Relaxed point defects in TeZnGeO6 (P-31c)

Each is one defect in a periodic cell, named by the atoms that it adds and removes. Nearby atoms may have rearranged, and its site needn't be the most stable one. Unless it was free, the lattice is the bulk crystal's, which may come from another functional.

Zn in place of one O atom (Ge8O47Te8Zn9, charge +3, atomic moments summing to 0.8 μB), loosely relaxed in r2SCAN:
72
Lattice="-9.8504 0 0 -4.9252 -8.5307 0 -4.9252 0 8.5851" pbc="T T T"
Te -7.386 -4.245 0.007
Te -2.447 -4.161 0.032
Te -4.882 -0.083 0.034
O -8.245 -8.475 1.119
O -10.853 -7.251 1.091
O -5.88 -7.153 1.058
O -12.964 -5.832 1.092
O -8.141 -5.697 1.073
O -10.703 -4.183 1.103
O -5.798 -4.19 1.131
O -8.293 -2.879 1.08
O -3.356 -2.887 1.115
O -10.709 -1.526 1.135
O -5.65 -1.478 1.12
Ge -7.408 -7.093 2.052
Zn -4.931 -5.723 2.144
Zn -9.797 -5.668 2.157
Ge -9.867 -2.865 2.161
Ge -4.908 -2.891 2.183
Zn -7.335 -1.487 2.195
Zn -2.481 -1.419 2.336
Ge -12.176 -6.975 2.445
O -13.852 -7.329 3.035
O -9.084 -1.425 3.138
O -13.874 -4.22 3.213
O -8.986 -4.14 3.235
O -11.49 -8.468 3.262
O -16.364 -8.37 3.297
O -8.938 -7.223 3.274
O -6.719 -5.748 3.291
O -11.465 -5.632 3.333
O -11.396 -2.914 3.291
O -6.456 -2.907 3.272
O -4.234 -1.479 3.272
Te -7.398 -4.19 4.317
Te -9.776 -0.075 4.312
Te -12.305 -4.22 4.375
Te -4.971 -0.069 4.353
Zn -7.365 -7.095 4.874
O -13.22 -5.638 5.34
O -15.375 -7.133 5.378
O -10.581 -7.104 5.366
O -8.289 -5.519 5.411
O -10.689 -4.364 5.419
O -5.771 -4.389 5.352
O -13.043 -2.794 5.393
O -8.153 -2.777 5.37
O -5.843 -1.386 5.408
O -10.732 -1.339 5.396
O -8.198 -0.088 5.371
O -3.359 -0.147 5.402
Zn -14.777 -2.892 6.442
Ge -7.414 -1.435 6.445
Zn -12.329 -7.068 6.486
Ge -14.78 -5.7 6.466
Ge -9.849 -5.696 6.468
Zn -9.869 -2.885 6.492
Ge -12.32 -1.417 6.48
O -9.222 -7.15 7.483
O -11.423 -5.603 7.542
O -16.345 -5.519 7.524
O -13.919 -4.384 7.522
O -11.587 -2.803 7.548
O -6.661 -2.791 7.514
O -13.905 -1.41 7.519
O -8.968 -1.387 7.523
O -6.636 -0.111 7.526
O -14.095 -7.105 7.587
O -8.997 -4.394 7.609
O -11.487 -0.156 7.619
Zn -17.286 -7.062 8.09
Te -5.09 -0.104 8.576

Zn in place of one Te atom (Ge8O48Te7Zn9, charge -4), loosely relaxed in r2SCAN:
72
Lattice="-9.8504 0 0 -4.9252 -8.5307 0 -4.9252 0 8.5851" pbc="T T T"
Te -4.923 -0.001 0
O -13.065 -8.413 1.133
O -8.267 -8.423 1.063
O -10.694 -7.162 1.071
O -5.901 -7.1 1.12
O -13.007 -5.69 1.064
O -8.156 -5.67 1.076
O -10.706 -4.227 1.069
O -5.775 -4.142 1.071
O -8.27 -2.948 1.066
O -3.363 -2.932 1.082
O -10.616 -1.555 1.131
O -5.629 -1.459 1.073
Zn -4.923 -5.742 2.048
Ge -12.313 -7.161 2.111
Ge -7.355 -7.078 2.111
Ge -9.89 -2.822 2.108
Zn -7.432 -1.394 2.075
Zn -2.419 -1.395 2.088
Zn -9.849 -5.686 2.206
Ge -4.916 -2.843 2.157
O -11.405 -8.442 3.228
O -8.918 -7.177 3.217
O -11.611 -5.75 3.213
O -6.674 -5.641 3.227
O -13.95 -4.208 3.209
O -9.011 -4.12 3.224
O -11.445 -2.985 3.237
O -6.499 -2.881 3.206
O -4.161 -1.462 3.209
O -16.41 -8.421 3.268
O -13.882 -7.157 3.27
O -9.135 -1.47 3.278
Te -14.791 -8.524 4.271
Te -12.324 -4.303 4.291
Te -7.376 -4.226 4.291
Te -4.907 -0.006 4.308
O -10.564 -7.061 5.303
O -8.254 -5.545 5.343
O -5.817 -1.372 5.31
O -3.288 -0.109 5.313
O -15.538 -7.069 5.372
O -13.2 -5.65 5.374
O -10.688 -4.41 5.356
O -5.748 -4.322 5.371
O -13.024 -2.887 5.354
O -8.088 -2.78 5.368
O -10.78 -1.352 5.364
O -8.295 -0.087 5.354
Ge -14.783 -5.687 6.423
Zn -9.85 -2.844 6.376
Zn -17.28 -7.135 6.495
Zn -12.267 -7.136 6.505
Ge -9.81 -5.708 6.472
Zn -14.775 -2.789 6.53
Ge -12.344 -1.452 6.47
Ge -7.385 -1.369 6.47
O -6.634 -0.116 7.448
O -14.071 -7.072 7.508
O -9.083 -6.974 7.451
O -16.336 -5.598 7.499
O -11.43 -5.581 7.514
O -13.924 -4.388 7.509
O -8.993 -4.304 7.511
O -11.543 -2.859 7.504
O -6.69 -2.838 7.517
O -13.799 -1.429 7.46
O -9.005 -1.367 7.509
O -11.43 -0.106 7.518
Te -12.312 -4.264 8.582
Te -7.387 -4.264 8.581
Zn -4.925 0 8.582

Zn in place of one Te atom (Ge8O48Te7Zn9, charge -3, atomic moments summing to 0.9 μB), loosely relaxed in r2SCAN:
72
Lattice="-9.8504 0 0 -4.9252 -8.5307 0 -4.9252 0 8.5851" pbc="T T T"
O -13.074 -8.415 1.128
O -8.26 -8.426 1.062
O -10.698 -7.165 1.072
O -5.888 -7.113 1.105
O -13.013 -5.696 1.058
O -8.143 -5.681 1.076
O -10.703 -4.212 1.072
O -5.773 -4.15 1.071
O -8.273 -2.944 1.065
O -3.362 -2.931 1.079
O -10.612 -1.55 1.115
O -5.629 -1.458 1.072
Ge -12.314 -7.156 2.115
Ge -7.363 -7.088 2.118
Zn -4.924 -5.73 2.063
Ge -9.88 -2.831 2.123
Zn -7.424 -1.394 2.079
Zn -2.429 -1.404 2.095
Zn -9.848 -5.688 2.202
Ge -4.917 -2.842 2.157
O -11.413 -8.439 3.232
O -8.924 -7.182 3.221
O -11.61 -5.745 3.216
O -6.671 -5.657 3.224
O -13.947 -4.204 3.211
O -9.007 -4.129 3.226
O -11.442 -2.975 3.237
O -6.499 -2.884 3.206
O -4.166 -1.461 3.212
O -16.406 -8.425 3.253
O -13.886 -7.16 3.26
O -9.142 -1.462 3.258
Te -14.79 -8.521 4.275
Te -12.324 -4.298 4.292
Te -7.374 -4.231 4.288
Te -4.91 -0.009 4.306
O -10.557 -7.068 5.322
O -8.257 -5.554 5.344
O -5.813 -1.369 5.321
O -8.286 -0.091 5.349
O -3.293 -0.105 5.327
O -15.533 -7.069 5.368
O -13.199 -5.646 5.374
O -10.692 -4.401 5.355
O -5.752 -4.326 5.369
O -13.027 -2.872 5.356
O -8.089 -2.785 5.366
O -10.775 -1.349 5.36
Ge -14.782 -5.688 6.424
Zn -9.851 -2.842 6.381
Zn -17.27 -7.126 6.487
Zn -12.275 -7.136 6.501
Ge -9.818 -5.699 6.458
Zn -14.774 -2.8 6.516
Ge -12.336 -1.441 6.462
Ge -7.385 -1.374 6.466
O -14.069 -7.071 7.508
O -9.086 -6.979 7.466
O -16.337 -5.599 7.502
O -11.426 -5.586 7.516
O -13.926 -4.379 7.509
O -8.996 -4.318 7.509
O -11.557 -2.849 7.505
O -6.686 -2.833 7.522
O -13.811 -1.417 7.475
O -9.001 -1.365 7.509
O -11.439 -0.104 7.518
O -6.624 -0.115 7.453
Te -12.312 -4.265 8.583
Te -7.387 -4.265 8.583
Te -9.849 0.001 8.583
Zn -4.924 0 8.583

Zn in place of one Ge atom (Ge7O48Te8Zn9, charge -2), loosely relaxed in r2SCAN:
72
Lattice="-9.8504 0 0 -4.9252 -8.5307 0 -4.9252 0 8.5851" pbc="T T T"
Te -9.823 -8.521 0.001
Te -7.389 -4.273 0.013
Te -2.48 -4.252 0.006
Te -9.857 -0.022 0
O -13.241 -8.495 1.01
O -10.651 -7.214 1.001
O -13.051 -5.619 1.009
O -8.196 -8.441 1.056
O -5.835 -7.188 1.064
O -8.123 -5.713 1.078
O -10.695 -4.152 1.066
O -5.771 -4.182 1.071
O -8.271 -2.918 1.079
O -3.37 -2.881 1.057
O -10.6 -1.48 1.052
O -5.634 -1.46 1.066
Zn -12.315 -7.113 2.145
Ge -7.387 -7.108 2.145
Zn -9.927 -5.735 2.147
Zn -4.848 -5.735 2.144
Ge -9.846 -2.846 2.144
Ge -4.928 -2.845 2.145
Zn -2.461 -1.423 2.146
Zn -7.386 -1.336 2.146
O -16.428 -8.441 3.234
O -8.939 -7.187 3.226
O -6.653 -5.71 3.211
O -13.932 -4.152 3.224
O -9.004 -4.182 3.219
O -11.405 -2.882 3.234
O -6.504 -2.917 3.212
O -9.14 -1.459 3.222
O -4.175 -1.477 3.237
O -11.383 -8.493 3.279
O -13.975 -7.214 3.289
O -11.575 -5.62 3.281
Te -14.8 -8.523 4.289
Te -12.297 -4.253 4.285
Te -7.387 -4.272 4.279
Te -4.917 -0.019 4.291
O -5.774 -4.375 5.349
O -8.101 -2.818 5.347
O -15.541 -7.096 5.406
O -10.551 -7.073 5.366
O -13.219 -5.591 5.368
O -8.274 -5.614 5.356
O -10.697 -4.333 5.402
O -13.025 -2.819 5.368
O -5.799 -1.377 5.392
O -10.755 -1.347 5.364
O -8.241 -0.127 5.356
O -3.31 -0.099 5.371
Zn -12.302 -7.108 6.374
Ge -14.775 -5.706 6.437
Ge -9.85 -5.671 6.438
Zn -14.776 -2.877 6.438
Zn -9.851 -2.823 6.437
Ge -7.377 -1.425 6.421
Zn -17.249 -7.108 6.503
Ge -12.323 -1.425 6.454
O -14.009 -7.095 7.469
O -9.148 -7.072 7.512
O -16.331 -5.589 7.507
O -11.425 -5.613 7.519
O -13.925 -4.375 7.526
O -9.004 -4.333 7.472
O -11.6 -2.819 7.53
O -6.676 -2.819 7.508
O -13.901 -1.377 7.482
O -8.944 -1.347 7.511
O -11.457 -0.128 7.518
O -6.538 -0.099 7.504

Zn in place of one Ge atom (Ge7O48Te8Zn9, charge -1, atomic moments summing to 0.9 μB), relaxed in r2SCAN:
72
Lattice="-9.8504 0 0 -4.9252 -8.5307 0 -4.9252 0 8.5851" pbc="T T T"
Te -9.822 -8.528 0
Te -7.386 -4.274 0.012
Te -2.465 -4.24 -0.001
Te -0.022 -0.015 0.001
O -13.227 -8.487 1.015
O -10.652 -7.215 1.014
O -13.056 -5.63 1.02
O -8.198 -8.442 1.058
O -5.83 -7.182 1.067
O -8.118 -5.716 1.072
O -10.693 -4.157 1.069
O -5.77 -4.181 1.072
O -8.274 -2.915 1.073
O -3.364 -2.89 1.06
O -10.595 -1.474 1.058
O -5.638 -1.46 1.066
Zn -12.313 -7.099 2.145
Ge -7.387 -7.109 2.146
Zn -9.905 -5.726 2.135
Ge -9.844 -2.845 2.149
Ge -4.93 -2.845 2.141
Zn -7.387 -1.36 2.145
Zn -2.461 -1.424 2.146
Zn -4.869 -5.727 2.154
O -16.426 -8.442 3.232
O -8.945 -7.181 3.224
O -6.657 -5.714 3.217
O -13.932 -4.158 3.221
O -9.006 -4.181 3.219
O -11.412 -2.892 3.23
O -6.501 -2.914 3.218
O -9.136 -1.459 3.224
O -4.179 -1.472 3.232
O -11.399 -8.486 3.275
O -13.973 -7.214 3.276
O -11.569 -5.631 3.269
Te -14.801 -8.529 4.29
Te -7.389 -4.273 4.279
Te -12.311 -4.243 4.291
Te -4.905 -0.013 4.289
O -15.535 -7.094 5.4
O -10.555 -7.076 5.36
O -13.219 -5.596 5.357
O -8.277 -5.613 5.363
O -5.777 -4.372 5.357
O -10.697 -4.344 5.385
O -13.032 -2.811 5.368
O -8.104 -2.821 5.353
O -10.752 -1.354 5.364
O -5.8 -1.37 5.383
O -8.241 -0.123 5.355
O -3.307 -0.098 5.375
Zn -12.306 -7.108 6.375
Ge -14.775 -5.703 6.437
Ge -9.85 -5.681 6.438
Zn -14.775 -2.866 6.438
Zn -9.851 -2.835 6.437
Ge -7.385 -1.423 6.422
Zn -17.244 -7.108 6.502
Ge -12.315 -1.423 6.452
O -14.016 -7.093 7.475
O -9.145 -7.076 7.517
O -16.332 -5.594 7.518
O -11.423 -5.613 7.513
O -13.923 -4.371 7.518
O -9.003 -4.343 7.49
O -11.597 -2.821 7.523
O -6.668 -2.809 7.508
O -13.9 -1.37 7.492
O -8.948 -1.354 7.509
O -11.457 -0.123 7.519
O -6.543 -0.098 7.501

Te in place of one O atom (Ge8O47Te9Zn8, charge +2), loosely relaxed in r2SCAN:
72
Lattice="-9.8504 0 0 -4.9252 -8.5307 0 -4.9252 0 8.5851" pbc="T T T"
Te -12.33 -4.282 0.016
Te -5.122 -8.325 0.067
Te -7.499 -1.301 0.416
O -5.818 -4.226 1.04
O -8.062 -8.41 1.135
O -10.894 -7.094 1.138
O -5.966 -6.95 1.074
O -13.075 -5.731 1.085
O -8.193 -5.744 1.084
O -10.729 -4.172 1.089
O -8.28 -3.028 1.06
O -3.408 -2.94 1.058
O -5.689 -1.566 1.113
O -10.679 -1.542 1.082
Zn -9.863 -5.626 2.129
Ge -4.968 -2.888 2.146
Zn -2.503 -1.467 2.138
Ge -7.397 -7.069 2.222
Zn -4.921 -5.646 2.162
Ge -9.93 -2.816 2.157
Ge -12.227 -6.934 2.297
O -13.879 -7.287 3.011
O -9.202 -1.368 3.143
O -16.387 -8.413 3.214
O -11.429 -8.368 3.232
O -8.98 -7.122 3.188
O -13.935 -4.154 3.215
O -9.02 -4.115 3.223
O -6.506 -3.027 3.21
O -4.253 -1.418 3.2
O -6.658 -5.717 3.251
O -11.533 -5.617 3.308
O -11.454 -2.886 3.263
Zn -7.397 -1.441 3.758
Te -14.84 -8.487 4.281
Te -9.813 -8.457 4.256
Te -7.404 -4.328 4.307
Te -12.325 -4.217 4.295
O -8.256 -0.139 5.25
O -8.232 -8.521 5.274
O -10.548 -7.028 5.297
O -13.244 -5.587 5.252
O -8.293 -5.617 5.342
O -13.098 -2.821 5.318
O -8.056 -2.777 5.306
O -10.742 -1.351 5.323
O -5.839 -1.304 5.347
O -15.523 -7.09 5.389
O -5.779 -4.365 5.358
O -10.735 -4.259 5.434
Ge -12.386 -1.383 6.136
Zn -12.283 -7.099 6.183
Ge -14.766 -5.649 6.405
Ge -9.841 -5.616 6.405
Zn -14.794 -2.871 6.459
Zn -9.843 -2.779 6.482
Zn -17.276 -7.067 6.552
Ge -7.333 -1.464 6.568
O -9.181 -6.958 7.444
O -13.861 -6.938 7.36
O -11.438 -5.647 7.424
O -13.779 -1.457 7.416
O -11.659 -0.244 7.443
O -16.318 -5.615 7.524
O -13.896 -4.362 7.49
O -8.986 -4.305 7.485
O -6.624 -2.862 7.527
O -8.881 -1.37 7.459
O -6.594 -0.023 7.479
O -11.679 -2.742 7.663
Te -14.502 -8.338 8.549
Te -12.31 -4.444 8.555

Te in place of one O atom (Ge8O47Te9Zn8, charge +4), loosely relaxed in r2SCAN:
72
Lattice="-9.8504 0 0 -4.9252 -8.5307 0 -4.9252 0 8.5851" pbc="T T T"
Te -12.324 -4.279 0.007
Te -5.149 -8.305 0.07
Te -7.529 -1.318 0.417
O -10.778 -7.191 1.03
O -5.807 -4.172 1.033
O -8.294 -3.028 1.038
O -5.575 -1.426 1.028
O -8.199 -8.406 1.103
O -6.004 -6.957 1.078
O -13.016 -5.805 1.063
O -8.201 -5.74 1.082
O -10.728 -4.175 1.086
O -3.406 -2.941 1.058
O -10.679 -1.531 1.084
Zn -4.908 -5.652 2.137
Zn -2.504 -1.454 2.127
Ge -7.432 -7.057 2.228
Zn -9.84 -5.598 2.154
Ge -4.936 -2.87 2.166
Ge -9.955 -2.812 2.182
Ge -12.194 -6.985 2.265
O -13.868 -7.31 2.973
O -16.41 -8.412 3.194
O -11.399 -8.387 3.177
O -8.995 -7.122 3.2
O -6.66 -5.698 3.235
O -13.928 -4.185 3.204
O -9.009 -4.088 3.232
O -6.5 -2.981 3.185
O -9.215 -1.365 3.15
O -4.234 -1.423 3.214
O -11.514 -5.667 3.28
O -11.472 -2.904 3.275
Zn -7.41 -1.419 3.775
Te -14.842 -8.465 4.253
Te -9.804 -8.461 4.283
Te -12.333 -4.264 4.289
Te -7.388 -4.311 4.302
O -10.562 -7.046 5.309
O -13.26 -5.644 5.263
O -8.293 -5.6 5.334
O -13.109 -2.866 5.324
O -8.065 -2.743 5.324
O -10.71 -1.336 5.349
O -8.259 -0.131 5.266
O -3.263 -0.006 5.287
O -15.531 -7.083 5.375
O -10.752 -4.284 5.432
O -5.777 -4.341 5.356
O -5.832 -1.287 5.362
Ge -12.344 -1.44 6.083
Zn -12.315 -7.104 6.243
Ge -14.793 -5.651 6.402
Ge -9.841 -5.632 6.393
Zn -17.278 -7.065 6.524
Zn -14.799 -2.854 6.484
Zn -9.826 -2.807 6.473
Ge -7.37 -1.427 6.574
O -14.011 -7.044 7.446
O -9.176 -6.977 7.443
O -11.442 -5.663 7.436
O -13.676 -1.38 7.394
O -16.33 -5.607 7.512
O -13.894 -4.385 7.482
O -8.993 -4.316 7.496
O -6.65 -2.818 7.536
O -8.959 -1.298 7.514
O -6.628 -0.013 7.499
O -11.45 -0.163 7.59
O -11.663 -2.706 7.665
Te -14.623 -8.411 8.575
Te -12.308 -4.452 8.559

Te in place of one O atom (Ge8O47Te9Zn8, charge +6), loosely relaxed in r2SCAN:
72
Lattice="-9.8504 0 0 -4.9252 -8.5307 0 -4.9252 0 8.5851" pbc="T T T"
Te -7.385 -4.203 0.023
Te -4.798 -0.137 0.003
Te -12.444 -7.171 0.085
O -8.16 -8.446 1.035
O -10.723 -7.309 1.009
O -5.772 -7.202 1.033
O -8.144 -5.71 1.009
O -13.027 -5.59 1.019
O -10.727 -4.188 1.018
O -5.781 -4.21 1.112
O -8.269 -2.839 1.054
O -3.385 -2.822 1.062
O -10.627 -1.501 1.077
O -5.668 -1.459 1.067
Ge -7.39 -7.048 2.031
Ge -9.828 -2.916 2.1
Ge -4.937 -2.905 2.129
Zn -9.979 -5.774 2.166
Zn -7.34 -1.367 2.234
Zn -2.459 -1.416 2.217
Zn -4.825 -5.755 2.259
O -9.112 -1.448 3.11
O -16.422 -8.385 3.233
O -13.824 -7.355 3.178
O -8.926 -7.24 3.24
O -13.904 -4.176 3.234
O -9.003 -4.208 3.154
O -11.372 -2.878 3.203
O -6.464 -2.881 3.241
O -4.195 -1.508 3.178
O -11.403 -8.406 3.253
O -6.676 -5.755 3.253
O -11.655 -5.651 3.27
Ge -12.296 -7.089 4.2
Te -7.411 -4.188 4.238
Te -9.886 -0.115 4.238
Te -12.28 -4.138 4.286
Te -4.889 -0.149 4.268
Zn -7.399 -7.067 4.881
O -15.422 -7.186 5.348
O -10.688 -7.139 5.317
O -13.11 -5.751 5.32
O -8.33 -5.497 5.324
O -8.149 -2.753 5.281
O -8.18 -0.008 5.281
O -5.832 -4.469 5.415
O -10.697 -4.317 5.353
O -13.058 -2.781 5.357
O -5.766 -1.423 5.376
O -10.765 -1.347 5.386
O -3.365 -0.142 5.396
Ge -7.364 -1.435 6.31
Ge -14.823 -5.801 6.422
Ge -9.836 -5.607 6.397
Zn -14.756 -2.96 6.414
Zn -9.876 -2.848 6.429
Ge -12.339 -1.418 6.453
Zn -12.317 -6.992 7.093
O -9.144 -7.085 7.409
O -13.91 -4.464 7.437
O -6.633 -2.773 7.449
O -8.925 -1.36 7.403
O -14.132 -7.149 7.525
O -8.986 -4.296 7.488
O -11.604 -2.762 7.522
O -13.901 -1.381 7.539
O -11.485 -0.054 7.545
O -6.59 -0.144 7.458
O -16.512 -5.766 7.571
O -11.315 -5.5 7.557
Te -5.086 -0.137 8.543
Te -7.421 -4.072 8.557

Te in place of one O atom (Ge8O47Te9Zn8, charge +5, atomic moments summing to 0.9 μB), loosely relaxed in r2SCAN:
72
Lattice="-9.8504 0 0 -4.9252 -8.5307 0 -4.9252 0 8.5851" pbc="T T T"
Te -7.394 -4.192 0.021
Te -9.979 -0.229 0.044
Te -4.801 -0.132 0.001
Te -12.451 -7.14 0.063
O -8.172 -8.444 1.047
O -10.682 -7.29 0.98
O -8.169 -5.686 1.011
O -13.025 -5.547 1.013
O -10.727 -4.212 1.025
O -5.836 -7.166 1.053
O -5.793 -4.202 1.111
O -8.283 -2.826 1.052
O -3.392 -2.805 1.066
O -10.725 -1.616 1.079
O -5.671 -1.457 1.071
Ge -7.399 -7.028 2.026
Ge -9.848 -2.931 2.105
Ge -4.94 -2.905 2.129
Zn -9.987 -5.785 2.163
Zn -4.836 -5.768 2.217
Zn -7.344 -1.356 2.224
Zn -2.478 -1.408 2.263
O -9.13 -1.426 3.078
O -16.423 -8.38 3.246
O -11.403 -8.395 3.244
O -13.829 -7.348 3.189
O -13.91 -4.185 3.227
O -9.004 -4.203 3.157
O -11.381 -2.899 3.216
O -6.471 -2.874 3.23
O -4.211 -1.508 3.191
O -8.926 -7.231 3.251
O -11.658 -5.666 3.272
O -6.69 -5.738 3.259
Ge -12.3 -7.096 4.218
Te -7.407 -4.18 4.235
Te -9.891 -0.11 4.242
Te -12.283 -4.158 4.29
Te -4.895 -0.139 4.277
Zn -7.405 -7.058 4.892
O -10.695 -7.15 5.324
O -13.108 -5.746 5.321
O -8.32 -5.473 5.324
O -13.043 -2.797 5.349
O -8.143 -2.733 5.267
O -8.181 -0.01 5.28
O -15.425 -7.178 5.352
O -5.817 -4.47 5.401
O -10.689 -4.336 5.352
O -10.767 -1.352 5.375
O -5.786 -1.424 5.352
O -3.356 -0.149 5.382
Ge -7.357 -1.427 6.327
Ge -14.806 -5.801 6.43
Ge -9.807 -5.593 6.428
Zn -14.757 -2.963 6.381
Zn -9.871 -2.841 6.402
Ge -12.346 -1.427 6.467
Zn -12.255 -7.027 7.189
O -9.093 -7.031 7.365
O -13.907 -4.459 7.435
O -6.632 -2.793 7.425
O -8.92 -1.357 7.403
O -14.096 -7.161 7.498
O -8.978 -4.256 7.486
O -11.585 -2.772 7.52
O -13.912 -1.458 7.47
O -6.546 -0.183 7.487
O -11.46 -0.068 7.53
O -16.482 -5.735 7.569
O -11.318 -5.478 7.553
Te -7.419 -4.051 8.568

Te in place of one Zn atom (Ge8O48Te9Zn7, charge +4), loosely relaxed in r2SCAN:
72
Lattice="-9.8504 0 0 -4.9252 -8.5307 0 -4.9252 0 8.5851" pbc="T T T"
O -10.729 -7.158 1.046
O -5.673 -1.449 1.044
O -8.235 -8.455 1.053
O -13.166 -8.435 1.092
O -5.794 -7.071 1.117
O -13.143 -5.756 1.123
O -8.113 -5.719 1.091
O -10.72 -4.155 1.052
O -5.686 -4.245 1.115
O -8.277 -2.955 1.06
O -3.354 -2.922 1.09
O -10.552 -1.431 1.056
Ge -12.208 -7.172 2.142
Ge -7.494 -7.173 2.144
Te -4.924 -5.686 2.142
Zn -9.85 -5.647 2.145
Ge -9.851 -2.842 2.143
Ge -4.926 -2.722 2.143
Zn -7.417 -1.439 2.143
Zn -2.434 -1.44 2.145
O -11.468 -8.453 3.234
O -16.386 -8.434 3.195
O -8.972 -7.159 3.241
O -13.908 -7.072 3.171
O -6.558 -5.754 3.161
O -11.589 -5.717 3.193
O -14.016 -4.244 3.171
O -8.982 -4.154 3.234
O -11.426 -2.954 3.227
O -6.497 -2.922 3.197
O -9.15 -1.431 3.23
O -4.179 -1.448 3.241
Te -9.846 -8.525 4.32
Te -12.216 -4.301 4.352
Te -7.424 -4.171 4.354
Te -9.917 -0.07 4.354
O -15.521 -7.08 5.325
O -13.213 -5.62 5.334
O -8.244 -5.602 5.341
O -5.779 -4.382 5.326
O -13.029 -2.865 5.334
O -8.262 -0.054 5.327
O -10.566 -7.072 5.371
O -10.635 -4.376 5.387
O -8.135 -2.758 5.389
O -10.769 -1.416 5.374
O -5.838 -1.329 5.359
O -3.307 -0.116 5.368
Zn -17.24 -7.124 6.436
Zn -12.314 -7.09 6.436
Ge -14.803 -5.706 6.433
Ge -9.824 -5.705 6.439
Zn -14.785 -2.85 6.354
Ge -12.314 -1.453 6.436
Ge -7.389 -1.362 6.436
Zn -9.844 -2.85 6.519
O -14.061 -7.071 7.501
O -9.107 -7.079 7.547
O -16.384 -5.601 7.529
O -11.414 -5.619 7.536
O -13.991 -4.376 7.484
O -8.997 -4.381 7.544
O -11.597 -2.863 7.539
O -6.642 -2.758 7.484
O -13.859 -1.414 7.497
O -8.939 -1.329 7.51
O -11.47 -0.116 7.503
O -6.514 -0.054 7.544
Te -12.41 -4.3 8.52
Te -7.354 -4.172 8.52
Te -14.709 -0.068 8.519
Te -14.783 -8.524 8.551

Te in place of one Zn atom (Ge8O48Te9Zn7, charge +2), loosely relaxed in r2SCAN:
72
Lattice="-9.8504 0 0 -4.9252 -8.5307 0 -4.9252 0 8.5851" pbc="T T T"
O -10.718 -7.165 1.05
O -5.674 -1.433 1.05
O -8.248 -8.461 1.055
O -13.159 -8.433 1.084
O -5.823 -7.162 1.084
O -13.041 -5.734 1.084
O -8.113 -5.722 1.083
O -10.701 -4.155 1.055
O -5.753 -4.168 1.084
O -8.29 -2.937 1.066
O -3.357 -2.917 1.078
O -10.562 -1.448 1.066
Ge -12.209 -7.173 2.141
Ge -7.493 -7.173 2.145
Te -4.922 -5.682 2.143
Zn -9.851 -5.65 2.145
Ge -9.852 -2.842 2.144
Ge -4.926 -2.721 2.144
Zn -7.418 -1.441 2.144
Zn -2.433 -1.441 2.144
O -11.456 -8.459 3.231
O -16.393 -8.432 3.202
O -13.879 -7.16 3.201
O -8.984 -7.166 3.236
O -11.589 -5.72 3.204
O -6.66 -5.731 3.202
O -13.949 -4.167 3.204
O -8.999 -4.154 3.23
O -11.412 -2.935 3.223
O -6.494 -2.916 3.209
O -9.139 -1.447 3.221
O -4.177 -1.434 3.238
Te -9.847 -8.526 4.32
Te -12.239 -4.278 4.336
Te -7.427 -4.205 4.335
Te -9.889 -0.061 4.336
O -15.515 -7.085 5.339
O -13.211 -5.621 5.341
O -5.778 -4.38 5.33
O -10.57 -7.077 5.37
O -8.274 -5.605 5.365
O -10.656 -4.37 5.39
O -13.026 -2.836 5.35
O -8.134 -2.781 5.387
O -10.758 -1.399 5.375
O -5.828 -1.341 5.357
O -8.243 -0.082 5.353
O -3.307 -0.105 5.37
Zn -17.24 -7.111 6.436
Zn -12.314 -7.096 6.436
Ge -14.793 -5.704 6.423
Ge -9.834 -5.704 6.448
Zn -14.782 -2.852 6.353
Ge -12.313 -1.437 6.435
Ge -7.388 -1.383 6.436
Zn -9.845 -2.852 6.518
O -14.057 -7.076 7.501
O -9.113 -7.085 7.534
O -16.355 -5.606 7.506
O -11.417 -5.621 7.53
O -13.971 -4.37 7.482
O -9 -4.379 7.543
O -11.602 -2.833 7.522
O -6.643 -2.781 7.485
O -13.868 -1.4 7.496
O -8.949 -1.34 7.514
O -11.47 -0.104 7.502
O -6.533 -0.083 7.518
Te -12.389 -4.278 8.535
Te -7.349 -4.205 8.536
Te -14.738 -0.062 8.536
Te -14.781 -8.525 8.55

Te in place of one Zn atom (Ge8O48Te9Zn7, charge +3, atomic moments summing to 0.9 μB), loosely relaxed in r2SCAN:
72
Lattice="-9.8504 0 0 -4.9252 -8.5307 0 -4.9252 0 8.5851" pbc="T T T"
O -10.726 -7.161 1.048
O -5.674 -1.443 1.047
O -8.24 -8.456 1.055
O -13.162 -8.436 1.09
O -5.804 -7.105 1.105
O -13.106 -5.745 1.108
O -8.115 -5.72 1.089
O -10.711 -4.156 1.054
O -5.71 -4.216 1.105
O -8.282 -2.947 1.063
O -3.354 -2.918 1.087
O -10.557 -1.439 1.061
Ge -12.211 -7.171 2.141
Ge -7.49 -7.172 2.144
Te -4.926 -5.685 2.143
Zn -9.85 -5.649 2.145
Ge -9.851 -2.842 2.144
Ge -4.926 -2.723 2.143
Zn -7.418 -1.44 2.143
Zn -2.433 -1.44 2.145
O -11.463 -8.454 3.232
O -16.39 -8.435 3.196
O -8.975 -7.161 3.238
O -13.898 -7.104 3.182
O -11.588 -5.718 3.196
O -6.597 -5.744 3.177
O -13.992 -4.215 3.182
O -8.989 -4.155 3.231
O -11.42 -2.946 3.225
O -6.497 -2.917 3.201
O -9.145 -1.438 3.225
O -4.178 -1.442 3.239
Te -9.846 -8.525 4.319
Te -12.226 -4.292 4.347
Te -7.425 -4.185 4.346
Te -9.905 -0.066 4.346
O -15.52 -7.082 5.334
O -13.213 -5.622 5.338
O -5.778 -4.38 5.329
O -13.029 -2.852 5.341
O -8.252 -0.066 5.34
O -10.568 -7.074 5.37
O -8.257 -5.604 5.351
O -10.644 -4.373 5.388
O -8.135 -2.768 5.388
O -10.764 -1.41 5.376
O -5.834 -1.334 5.358
O -3.306 -0.112 5.369
Zn -14.784 -2.85 6.35
Zn -17.24 -7.118 6.436
Zn -12.314 -7.092 6.436
Ge -14.8 -5.705 6.43
Ge -9.828 -5.705 6.442
Ge -12.314 -1.447 6.436
Ge -7.388 -1.37 6.436
Zn -9.844 -2.851 6.521
O -14.06 -7.073 7.502
O -9.108 -7.082 7.538
O -16.372 -5.604 7.52
O -11.415 -5.622 7.532
O -13.983 -4.373 7.483
O -8.999 -4.38 7.542
O -11.599 -2.85 7.531
O -6.641 -2.767 7.483
O -13.864 -1.409 7.495
O -8.944 -1.334 7.512
O -11.471 -0.111 7.503
O -6.523 -0.066 7.531
Te -12.401 -4.291 8.525
Te -7.351 -4.185 8.526
Te -14.722 -0.066 8.527
Te -14.782 -8.525 8.551
